Relaxed structures from a DFT study of these cases:
- Al on Ga's site with added H near the interface of amorphous HfO2 on amorphous InGa3Zn2O8
- Al on Ga's site near the interface of amorphous HfO2 on amorphous InGa3Zn2O8

They can include metastable forms and reference structures, such as a clean host or a free molecule. Learned potentials proposed many of the starting structures, and made any amorphous part.

A periodic cell (Ga30HHf40In10O160Zn20, charge -1), relaxed in r2SCAN:
261
Lattice="11 0 0 0 11 0 0 0 25.96" pbc="T T T"
Ga 0.867 4.818 0.194
O 0.65 1.336 0.396
Ga 1.803 9.338 0.543
O 4.514 5.724 0.726
O 4.256 10.977 0.66
O 0.495 8.055 0.837
O 3.436 8.437 0.9
Zn 4.765 1.864 1.02
O 10.276 5.799 0.951
In 9.745 2.422 1.107
O 7.675 9.947 1.31
Zn 7.281 0.838 1.701
O 1.839 5.492 1.671
O 7.181 5.822 1.702
Zn 7.066 7.94 1.777
In 9.781 9.762 1.797
O 1.057 10.352 1.922
Ga 1.413 1.278 2.148
O 6.239 2.602 2.115
Zn 5.72 4.549 2.079
Ga 4.49 9.777 2.098
O 3.17 2.011 2.229
Ga 0.505 6.742 2.27
O 8.999 7.734 2.313
O 9.342 0.815 2.438
O 0.608 3.028 2.412
Ga 8.889 5.559 2.542
In 3.47 6.758 2.461
O 8.887 3.672 2.582
Zn 2.65 3.837 2.725
O 5.235 8.083 2.832
O 5.73 0.072 2.991
O 1.703 7.823 3.156
O 4.267 4.904 3.369
O 3.33 10.117 3.494
Zn 7.519 2.829 3.65
O 10.593 5.761 3.562
Ga 1.471 9.627 3.723
Zn 3.962 0.965 3.799
Ga 0.222 4.061 3.936
O 10.317 9.572 3.913
O 1.163 0.712 4.049
O 8.174 5.993 4.29
In 10.059 0.75 4.454
In 9.035 7.913 4.472
Ga 6.732 10.68 4.466
O 1.955 4.331 4.585
Ga 5.441 7.92 4.693
O 7.107 8.913 4.657
O 7.998 1.014 4.905
O 3.501 6.928 4.857
O 10.374 2.911 5.087
O 6.53 3.546 5.086
Ga 3.552 5.08 5.179
O 3.544 1.894 5.384
Ga 7.172 5.166 5.556
O 1.623 9.322 5.603
O 5.926 6.486 5.681
O 5.864 0.267 5.976
In 1.769 1.048 6.097
Ga 2.786 8.042 6.129
Zn 5.001 2.828 6.2
O 4.587 8.723 6.319
O 10.689 0.154 6.403
O 9.745 7.816 6.413
Zn 10.991 9.228 6.696
Ga 7.478 1.124 6.794
O 4.251 4.574 6.819
Ga 10.393 3.348 6.866
Ga 4.748 10.395 7.127
O 7.879 5.208 7.284
O 10.484 5.087 7.368
Zn 5.713 7.257 7.392
O 3.024 10.964 7.443
O 8.962 2.321 7.512
O 6.275 2.311 7.588
H 1.944 4.151 7.595
Ga 9.154 6.57 7.634
O 0.602 2.089 7.661
O 2.056 7.357 7.677
O 8.365 10.801 7.816
Zn 1.25 5.587 7.945
Ga 10.065 0.733 8.161
O 7.431 7.685 8.236
O 0.393 9.85 8.632
O 5.8 10.411 8.61
In 7.648 3.62 8.684
Ga 4.256 4.713 8.799
O 4.594 6.692 8.838
Ga 7.486 9.462 8.85
Zn 1.791 2.985 8.896
Ga 2.199 10.334 8.974
O 3.788 2.906 9.133
Zn 5.465 1.53 9.193
O 10.153 6.96 9.212
Ga 2.84 7.385 9.457
O 3.483 9.15 9.572
O 6.022 4.649 9.656
O 2.522 5.54 9.745
O 9.909 1.071 10.039
Ga 10.696 8.697 9.971
O 1.954 0.739 10.053
O 7.161 2.075 10.111
In 6.353 6.694 10.17
O 8.949 9.388 10.156
O 8.878 4.186 10.43
O 6.439 8.865 10.496
O 1.318 7.91 10.594
O 1.192 3.194 10.736
Ga 9.577 5.905 10.655
Ga 4.867 9.891 10.682
O 4.817 0.708 10.776
Ga 8.313 0.943 10.993
Zn 0.451 0.472 11.146
In 3.268 2.014 11.144
O 8.163 6.879 11.216
Ga 1.897 4.848 11.454
Zn 7.254 3.502 11.562
O 10.985 5.35 11.688
Ga 7.961 8.829 11.696
O 3.57 3.997 11.768
O 5.109 6.705 11.863
O 0.061 9.647 11.881
In 10.301 3.168 11.97
O 7.675 10.716 12.215
O 4.492 9.377 12.395
O 8.386 2.115 12.496
Ga 4.79 5.073 12.498
Ga 1.126 8.104 12.484
O 2.105 6.386 12.823
O 0.036 1.348 12.856
O 2.877 1.014 12.959
O 6.287 4.154 13.01
Zn 5.688 8.08 13.189
O 1.318 3.805 13.325
O 10.587 7.454 13.415
O 7.585 8.293 13.395
Zn 10.37 10.45 13.473
Zn 3.452 10.269 13.629
O 9.728 4.207 13.802
Hf 0.234 5.566 13.856
Hf 7.43 0.839 14.066
Hf 1.63 2.042 14.079
O 2.111 8.658 14.066
O 4.299 5.279 14.348
Zn 8.932 7.523 14.525
O 5.754 2.042 14.702
Hf 3.175 6.946 14.685
O 8.906 10.698 14.738
Hf 5.695 4.03 15.044
O 4.915 7.97 14.973
O 0.467 10.714 15.087
O 8.509 2.16 15.331
O 6.121 10.633 15.276
O 1.653 5.703 15.351
O 3.104 2.537 15.502
O 3.283 10.631 15.534
O 7.289 5.082 15.604
O 10.06 5.981 15.614
O 0.507 2.115 15.777
Hf 9.102 4.129 15.778
Hf 9.957 0.851 16.103
Hf 4.621 1.007 16.102
Hf 1.579 9.458 16.146
O 7.955 7.909 16.151
Hf 6.164 8.874 16.416
O 2.71 7.671 16.603
O 10.998 8.116 16.728
O 5.405 3.936 17.042
O 10.951 4.101 17.015
Hf 0.678 6.208 17.065
Hf 1.849 2.986 17.155
O 5.479 7.182 17.549
O 10.075 10.388 17.516
O 5.953 1.199 17.619
O 8.436 4.27 17.711
Hf 9.132 8.493 17.744
Hf 6.837 5.62 17.802
O 9.53 1.833 17.887
O 3.497 1.858 17.89
O 4.934 9.705 17.93
O 7.477 9.684 17.92
O 2.142 10.093 17.904
O 2.174 4.828 18.008
Hf 3.685 8.073 18.429
O 1.05 1.794 18.59
O 8.233 6.839 18.678
Hf 5.278 2.831 18.805
Hf 10.055 3.644 18.875
O 10.748 5.755 18.892
O 1.655 7.51 18.992
Hf 6.4 10.923 19.22
Hf 10.061 0.418 19.261
Hf 2.664 0.493 19.317
O 6.065 4.761 19.424
O 10.131 8.425 19.552
O 3.836 6.445 19.673
O 6.916 2.085 19.799
Hf 1.778 5.618 19.915
O 4.622 0.922 19.997
O 3.252 9.408 20.1
O 8.354 10.8 20.131
O 0.764 10.78 20.185
O 0.72 3.903 20.327
O 8.85 4.516 20.252
O 4.173 3.429 20.427
Hf 9.459 6.487 20.434
O 9.839 2.086 20.467
Hf 0.965 8.762 20.512
O 6.133 9.728 20.935
O 2.355 1.593 21.145
Hf 4.741 5.306 21.172
Hf 7.63 3.235 21.282
O 0.404 6.776 21.266
O 8.05 7.667 21.315
Hf 0.55 2.29 21.524
O 2.656 5.574 21.742
Hf 8.097 9.61 21.808
Hf 4.363 9.028 21.864
O 10.263 9.452 21.936
Hf 4.208 1.992 21.993
O 6.64 4.879 21.976
O 5.29 7.162 22.013
O 2.274 8.421 22.155
O 6.227 2.12 22.501
O 9.136 5.694 22.47
O 4.223 10.946 22.52
O 8.704 2.787 22.943
O 4.241 3.952 22.899
Hf 7.233 6.653 22.941
O 0.473 3.463 23.128
Hf 1.623 6.74 23.072
O 0.411 0.919 23.23
O 7.184 8.687 23.483
O 8.66 10.738 23.49
Hf 10.656 10.13 23.741
Hf 9.651 4.358 23.87
O 3.161 1.695 24.016
O 0.318 8.178 23.971
O 4.266 8.906 24.015
Hf 7.096 2.183 24.407
O 3.096 6.337 24.4
O 0.308 5.766 24.515
O 5.786 5.939 24.456
Hf 3.914 10.844 24.555
O 6.06 0.288 24.692
Hf 1.264 2.155 24.663
O 8.465 6.571 24.732
Hf 4.14 4.457 24.785
O 1.902 10.276 24.939
O 8.012 3.923 25.043
Hf 7.483 9.931 25.143
O 5.41 2.975 25.404
Hf 10.184 7.325 25.399
Hf 4.623 7.433 25.355
O 10.663 3.472 25.527
O 2.326 3.799 25.47
O 9.588 9.391 25.503
Zn 7.191 5.474 25.803
O 8.213 1.273 25.876
O 6.284 8.356 25.954

A periodic cell (Ga30HHf40In10O160Zn20, net moment 1 μB), relaxed in r2SCAN:
261
Lattice="11 0 0 0 11 0 0 0 25.96" pbc="T T T"
Ga 0.835 4.848 0.197
O 0.573 1.311 0.341
Ga 1.784 9.324 0.555
O 4.287 10.982 0.643
O 4.476 5.733 0.746
O 0.568 7.968 0.762
O 3.434 8.447 0.925
Zn 4.732 1.888 0.973
O 10.227 5.819 0.96
In 9.672 2.447 1.073
O 7.623 9.97 1.323
Zn 7.221 0.862 1.711
O 1.787 5.481 1.707
O 7.134 5.85 1.702
Zn 7.048 7.958 1.775
In 9.709 9.844 1.817
O 0.931 10.341 1.899
Ga 1.342 1.268 2.09
O 3.094 2.007 2.13
O 6.196 2.608 2.133
Zn 5.658 4.565 2.096
Ga 4.46 9.763 2.083
O 0.514 3.001 2.346
Ga 0.464 6.762 2.267
O 9.014 7.789 2.304
O 9.262 0.883 2.472
Ga 8.846 5.626 2.523
In 3.426 6.737 2.525
O 8.88 3.738 2.579
Zn 2.564 3.807 2.674
O 5.205 8.065 2.86
O 5.705 0.056 3.003
O 1.653 7.869 3.136
O 4.174 4.823 3.373
O 3.228 10.211 3.369
Zn 7.519 2.892 3.634
O 10.537 5.8 3.579
Zn 3.981 1.011 3.669
Ga 1.42 9.669 3.705
Ga 0.072 4.038 3.844
O 1.113 0.753 4.044
O 10.242 9.662 3.961
O 8.071 6.115 4.257
In 10.038 0.803 4.498
In 9.063 7.956 4.486
Ga 6.721 10.723 4.475
O 1.805 4.114 4.558
Ga 5.524 7.963 4.691
O 7.143 8.968 4.67
O 3.278 6.724 4.859
O 7.996 1.037 4.956
O 10.171 2.961 5.037
O 6.503 3.64 5.037
Ga 3.348 4.924 5.168
O 3.641 1.958 5.25
Ga 7.131 5.252 5.548
O 1.514 9.299 5.553
O 5.876 6.57 5.81
O 4.357 8.861 5.869
O 5.852 0.359 5.977
In 1.862 1.219 5.993
Ga 2.683 7.993 6.002
Zn 5.05 2.87 6.128
O 9.708 7.896 6.472
O 10.742 0.304 6.563
Zn 10.992 9.309 6.723
Ga 7.449 1.147 6.791
Ga 10.432 3.408 6.79
O 4.034 4.473 6.84
Ga 4.707 10.332 6.952
O 8.043 5.091 7.158
O 1.019 2.602 7.321
O 10.613 5.145 7.298
O 3.007 10.972 7.347
Zn 5.723 7.456 7.471
O 9.082 2.324 7.584
O 6.322 2.407 7.562
Ga 9.191 6.534 7.615
O 2.09 7.483 7.696
O 5.898 9.34 7.945
O 8.234 10.819 7.907
Ga 9.907 0.658 8.22
Zn 0.992 5.926 8.277
O 7.597 7.403 8.386
H 5.323 0.169 8.551
In 7.714 3.652 8.676
Ga 4.226 4.718 8.744
O 0.437 9.82 8.675
Ga 7.582 9.256 8.804
O 4.595 6.682 8.875
Ga 2.24 10.346 8.896
Zn 1.779 2.674 9.002
Zn 5.41 1.71 9.159
O 3.784 2.911 9.181
O 10.306 6.878 9.226
Ga 2.92 7.424 9.424
O 6.021 4.635 9.57
O 2.426 5.485 9.587
O 3.521 9.22 9.617
O 1.97 0.791 9.964
O 9.91 1.031 10.05
Ga 10.794 8.667 10.016
O 7.142 2.102 10.097
O 9.022 9.294 10.125
In 6.391 6.64 10.181
O 8.893 4.192 10.438
O 6.48 8.923 10.444
O 1.427 7.854 10.611
O 4.851 0.673 10.687
Ga 9.597 5.9 10.693
O 1.192 3.162 10.761
Ga 4.877 9.842 10.784
Ga 8.289 0.97 10.995
Zn 0.494 0.436 11.117
In 3.306 2.018 11.208
O 8.19 6.873 11.243
Ga 1.892 4.843 11.394
Zn 7.279 3.524 11.57
O 3.575 4.047 11.708
O 0.023 5.329 11.691
Ga 7.999 8.834 11.684
O 5.142 6.734 11.865
O 0.13 9.607 11.858
In 10.321 3.146 12.026
O 7.716 10.708 12.2
O 8.384 2.125 12.492
Ga 4.766 5.108 12.518
Ga 1.186 8.054 12.501
O 4.628 9.415 12.5
O 0.036 1.29 12.808
O 2.152 6.334 12.826
O 2.893 0.955 12.934
O 6.264 4.164 12.977
Zn 5.778 8.037 13.252
O 1.304 3.712 13.353
O 10.641 7.42 13.41
O 7.664 8.3 13.394
Zn 10.409 10.418 13.464
Zn 3.486 10.231 13.695
O 9.727 4.214 13.799
Hf 0.281 5.525 13.872
Hf 7.442 0.81 14.089
Hf 1.604 1.934 14.111
O 2.152 8.642 14.061
O 4.322 5.274 14.365
Zn 8.974 7.486 14.549
O 5.759 2.038 14.69
Hf 3.201 6.942 14.727
O 8.958 10.691 14.729
Hf 5.742 4.029 15.04
O 4.946 7.955 14.993
O 0.565 10.803 15.046
O 8.497 2.148 15.33
O 6.151 10.63 15.285
O 1.681 5.686 15.373
O 3.071 2.476 15.494
O 7.327 5.081 15.585
O 10.083 5.972 15.604
O 3.318 10.606 15.573
O 0.443 2.19 15.766
Hf 9.132 4.113 15.794
Hf 9.968 0.863 16.11
Hf 4.628 1.021 16.115
O 7.963 7.911 16.156
Hf 1.571 9.472 16.179
Hf 6.18 8.879 16.455
O 2.716 7.696 16.612
O 0.003 8.12 16.703
O 5.412 3.934 17.023
O 10.958 4.129 17.041
Hf 0.687 6.214 17.084
Hf 1.845 3.01 17.152
O 10.142 10.392 17.498
O 5.952 1.206 17.624
O 5.482 7.185 17.559
O 8.439 4.274 17.705
Hf 9.143 8.505 17.747
Hf 6.847 5.628 17.808
O 9.519 1.833 17.886
O 3.5 1.885 17.891
O 7.508 9.713 17.92
O 2.15 10.11 17.911
O 2.182 4.845 18.016
O 4.958 9.704 17.968
Hf 3.687 8.083 18.454
O 1.05 1.811 18.562
O 8.237 6.853 18.674
Hf 5.275 2.846 18.811
Hf 10.053 3.65 18.891
O 10.744 5.775 18.898
O 1.65 7.524 18.99
Hf 6.397 10.94 19.241
Hf 10.053 0.417 19.264
Hf 2.662 0.522 19.326
O 6.066 4.772 19.419
O 10.13 8.454 19.55
O 3.829 6.458 19.685
O 6.912 2.096 19.801
Hf 1.77 5.634 19.93
O 4.617 0.938 19.999
O 3.24 9.419 20.108
O 8.349 10.814 20.138
O 8.839 4.527 20.245
O 0.765 10.8 20.175
O 0.713 3.916 20.322
O 4.174 3.446 20.433
Hf 9.453 6.501 20.442
O 9.844 2.09 20.462
Hf 0.964 8.784 20.524
O 6.129 9.753 20.958
O 2.343 1.624 21.135
Hf 4.724 5.321 21.191
Hf 7.61 3.259 21.286
O 0.397 6.798 21.265
O 8.044 7.688 21.312
Hf 0.536 2.31 21.537
O 2.641 5.596 21.755
Hf 8.1 9.628 21.82
Hf 4.353 9.044 21.878
O 10.261 9.495 21.933
Hf 4.19 2.011 22.007
O 6.623 4.896 21.983
O 5.286 7.179 22.019
O 2.261 8.442 22.17
O 9.125 5.709 22.446
O 6.207 2.139 22.492
O 4.19 10.962 22.52
O 4.218 3.971 22.905
Hf 7.225 6.67 22.94
O 8.673 2.824 22.952
O 0.439 3.492 23.129
Hf 1.601 6.761 23.087
O 0.416 0.936 23.223
O 7.215 8.69 23.503
O 8.659 10.76 23.505
Hf 10.648 10.157 23.754
Hf 9.612 4.403 23.896
O 0.262 8.191 23.949
O 3.138 1.714 24.026
O 4.271 8.916 24.022
Hf 7.076 2.188 24.397
O 3.079 6.361 24.408
O 0.286 5.789 24.523
O 5.767 5.949 24.467
Hf 3.886 10.853 24.557
O 6.043 0.302 24.657
Hf 1.234 2.193 24.658
O 8.469 6.489 24.715
Hf 4.114 4.478 24.792
O 1.895 10.26 24.952
O 8.01 3.89 25.104
Hf 7.463 9.963 25.153
O 5.395 2.994 25.395
Hf 4.607 7.445 25.377
Hf 10.152 7.355 25.403
O 10.644 3.498 25.526
O 2.3 3.826 25.48
O 9.574 9.404 25.534
Zn 7.157 5.454 25.81
O 8.171 1.25 25.876
O 6.28 8.363 25.952

A periodic cell (Ga30HHf40In10O160Zn20, charge +1), relaxed in r2SCAN:
261
Lattice="11 0 0 0 11 0 0 0 25.96" pbc="T T T"
O 6.237 8.415 0.031
Ga 0.856 4.857 0.18
O 0.624 1.349 0.402
Ga 1.787 9.382 0.547
O 4.249 0.004 0.685
O 4.5 5.755 0.752
O 0.46 8.123 0.872
O 3.416 8.468 0.924
Zn 4.77 1.893 0.965
O 10.271 5.845 0.97
In 9.737 2.441 1.099
O 7.695 9.947 1.336
Zn 7.282 0.844 1.709
O 1.822 5.541 1.674
O 7.19 5.866 1.712
Zn 7.08 7.957 1.771
In 9.791 9.794 1.812
Zn 5.698 4.598 2.042
O 1.067 10.396 1.956
Ga 1.409 1.31 2.136
O 6.177 2.635 2.147
Ga 4.486 9.775 2.094
O 3.167 2.054 2.216
Ga 0.475 6.785 2.287
O 0.613 3.045 2.403
In 3.453 6.808 2.445
O 9.031 7.762 2.374
O 9.336 0.848 2.469
O 8.872 3.708 2.555
Zn 2.651 3.909 2.6
Ga 8.902 5.591 2.551
O 5.225 8.096 2.872
O 5.757 0.073 2.989
O 1.677 7.859 3.19
O 4.247 4.959 3.374
O 3.346 10.161 3.522
Zn 7.502 2.883 3.603
O 10.628 5.747 3.592
Zn 4.04 1 3.675
Ga 1.478 9.664 3.731
Ga 0.239 4.041 3.934
O 10.319 9.631 3.981
O 1.162 0.753 4.095
O 8.176 6.04 4.306
In 10.052 0.791 4.483
In 9.035 7.961 4.504
Ga 6.707 10.658 4.487
O 2.036 4.141 4.599
Ga 5.433 7.887 4.721
O 7.075 8.9 4.758
O 3.43 6.964 4.887
O 7.993 0.956 4.955
H 2.912 2.789 4.976
O 10.267 2.944 5.044
O 6.551 3.543 5.095
Ga 3.554 5.145 5.168
O 3.51 2.031 5.275
Ga 7.2 5.17 5.544
O 1.639 9.422 5.648
O 5.832 6.388 5.691
O 5.751 0.326 5.935
In 1.77 0.894 6.116
Zn 5.059 2.908 6.23
Ga 2.759 8.077 6.171
O 9.754 7.833 6.448
O 4.591 8.681 6.37
O 10.713 0.231 6.552
Zn 10.993 9.242 6.738
Ga 7.446 1.105 6.776
Ga 10.473 3.334 6.824
O 4.064 4.51 6.842
Ga 4.783 10.355 7.145
O 1.041 2.479 7.319
O 10.556 5.077 7.331
O 7.931 5.162 7.261
Zn 5.678 7.185 7.414
O 3.076 10.981 7.475
O 6.303 2.308 7.589
O 9.072 2.283 7.565
Ga 9.121 6.571 7.63
O 2.029 7.44 7.728
O 8.286 10.727 7.77
Ga 9.889 0.603 8.226
O 7.414 7.62 8.219
Zn 0.926 5.87 8.312
O 5.813 10.404 8.625
In 7.699 3.591 8.69
O 0.419 9.799 8.674
Ga 4.203 4.648 8.808
O 4.553 6.63 8.879
Ga 7.453 9.388 8.867
Zn 1.783 2.62 9.016
Ga 2.224 10.289 8.985
O 3.775 2.844 9.141
Zn 5.463 1.521 9.207
O 10.212 6.879 9.207
Ga 2.865 7.363 9.472
O 6.014 4.605 9.59
O 2.382 5.449 9.606
O 3.503 9.137 9.617
O 1.955 0.75 10.006
O 9.901 0.981 10.045
Ga 10.726 8.678 10.035
O 7.179 2.031 10.09
O 8.952 9.309 10.126
In 6.324 6.62 10.209
O 8.869 4.145 10.445
O 6.435 8.809 10.49
O 1.349 7.829 10.609
O 1.142 3.127 10.749
Ga 9.565 5.854 10.686
Ga 4.889 9.869 10.73
O 4.832 0.69 10.8
Ga 8.302 0.914 11.031
Zn 0.48 0.437 11.16
In 3.306 1.984 11.236
O 8.157 6.845 11.181
Ga 1.848 4.78 11.436
Zn 7.219 3.459 11.559
O 3.559 4.018 11.676
O 10.982 5.309 11.693
Ga 7.965 8.785 11.702
O 5.067 6.686 11.874
O 0.081 9.59 11.864
In 10.27 3.135 12.032
O 7.694 10.656 12.219
O 4.555 9.372 12.441
O 8.339 2.091 12.509
Ga 4.728 5.063 12.542
Ga 1.142 8.028 12.51
O 10.962 1.28 12.824
O 2.116 6.311 12.83
O 2.798 0.918 12.944
O 6.245 4.139 12.977
Zn 5.71 8.033 13.225
O 1.288 3.705 13.321
O 10.592 7.394 13.409
O 7.612 8.214 13.392
Zn 10.367 10.394 13.481
Zn 3.461 10.211 13.664
O 9.71 4.188 13.821
Hf 0.253 5.51 13.883
Hf 7.402 0.796 14.101
Hf 1.542 1.92 14.117
O 2.107 8.615 14.069
O 4.301 5.236 14.386
Zn 8.922 7.421 14.562
O 5.713 2.024 14.706
Hf 3.178 6.92 14.728
O 8.921 10.671 14.743
Hf 5.757 4.017 15.048
O 4.919 7.933 14.991
O 0.545 10.822 15.055
O 8.443 2.13 15.346
O 6.118 10.612 15.278
O 1.661 5.659 15.38
O 3.003 2.423 15.507
O 7.346 5.061 15.597
O 10.074 5.947 15.622
O 3.301 10.564 15.556
O 0.355 2.231 15.753
Hf 9.146 4.071 15.826
Hf 9.93 0.854 16.113
Hf 4.593 0.99 16.121
O 7.941 7.871 16.178
Hf 1.556 9.467 16.169
Hf 6.163 8.864 16.442
O 2.689 7.674 16.614
O 10.985 8.112 16.707
O 5.407 3.954 17.029
O 10.958 4.133 17.083
Hf 0.685 6.214 17.094
Hf 1.817 3.002 17.158
O 10.132 10.387 17.502
O 5.943 1.215 17.614
O 5.471 7.192 17.568
O 8.439 4.28 17.735
Hf 6.852 5.639 17.805
Hf 9.133 8.5 17.75
O 9.508 1.841 17.887
O 3.491 1.885 17.898
O 4.94 9.72 17.939
O 7.496 9.714 17.9
O 2.141 10.094 17.911
O 2.185 4.832 18.028
Hf 3.679 8.089 18.444
O 1.037 1.787 18.562
O 8.235 6.856 18.701
Hf 5.272 2.854 18.799
Hf 10.049 3.656 18.918
O 10.749 5.777 18.924
O 1.649 7.521 18.998
Hf 6.399 10.946 19.216
Hf 10.06 0.423 19.257
Hf 2.668 0.509 19.322
O 6.076 4.779 19.424
O 10.129 8.452 19.555
O 3.833 6.468 19.685
O 6.91 2.107 19.798
Hf 1.776 5.628 19.932
O 4.623 0.941 19.998
O 3.249 9.429 20.104
O 8.348 10.815 20.127
O 0.764 10.802 20.194
O 0.727 3.905 20.338
O 8.859 4.54 20.296
O 4.181 3.452 20.433
O 9.853 2.088 20.462
Hf 9.455 6.518 20.459
Hf 0.963 8.784 20.517
O 6.124 9.751 20.928
O 2.361 1.605 21.14
Hf 4.74 5.334 21.176
Hf 7.599 3.265 21.283
O 0.399 6.803 21.286
O 8.044 7.699 21.337
Hf 0.555 2.285 21.529
O 2.655 5.602 21.757
Hf 8.077 9.645 21.812
Hf 4.362 9.053 21.869
O 10.245 9.479 21.944
Hf 4.209 2.015 21.991
O 6.634 4.914 21.991
O 5.279 7.187 22.032
O 2.272 8.451 22.16
O 6.222 2.145 22.514
O 9.128 5.742 22.522
O 4.231 10.971 22.533
O 8.705 2.796 22.926
O 4.234 3.974 22.9
Hf 7.221 6.692 22.961
O 0.493 3.472 23.133
Hf 1.621 6.776 23.077
O 0.413 0.941 23.241
O 7.132 8.737 23.484
O 8.64 10.773 23.502
Hf 10.638 10.162 23.742
Hf 9.675 4.348 23.841
O 3.169 1.728 24.031
O 0.328 8.221 23.99
O 4.242 8.929 24.028
Hf 7.106 2.212 24.405
O 3.08 6.352 24.423
O 0.294 5.798 24.52
O 5.775 5.966 24.481
Hf 3.921 10.872 24.56
O 6.06 0.325 24.726
Hf 1.271 2.17 24.673
Hf 4.13 4.481 24.775
O 8.417 6.706 24.778
O 8.025 3.968 25.017
O 1.908 10.329 24.96
Hf 7.475 9.944 25.148
O 5.426 3.021 25.407
Hf 10.177 7.365 25.398
Hf 4.611 7.457 25.352
O 10.665 3.501 25.531
O 2.326 3.819 25.507
O 9.582 9.435 25.509
Zn 7.215 5.505 25.805
O 8.198 1.319 25.913
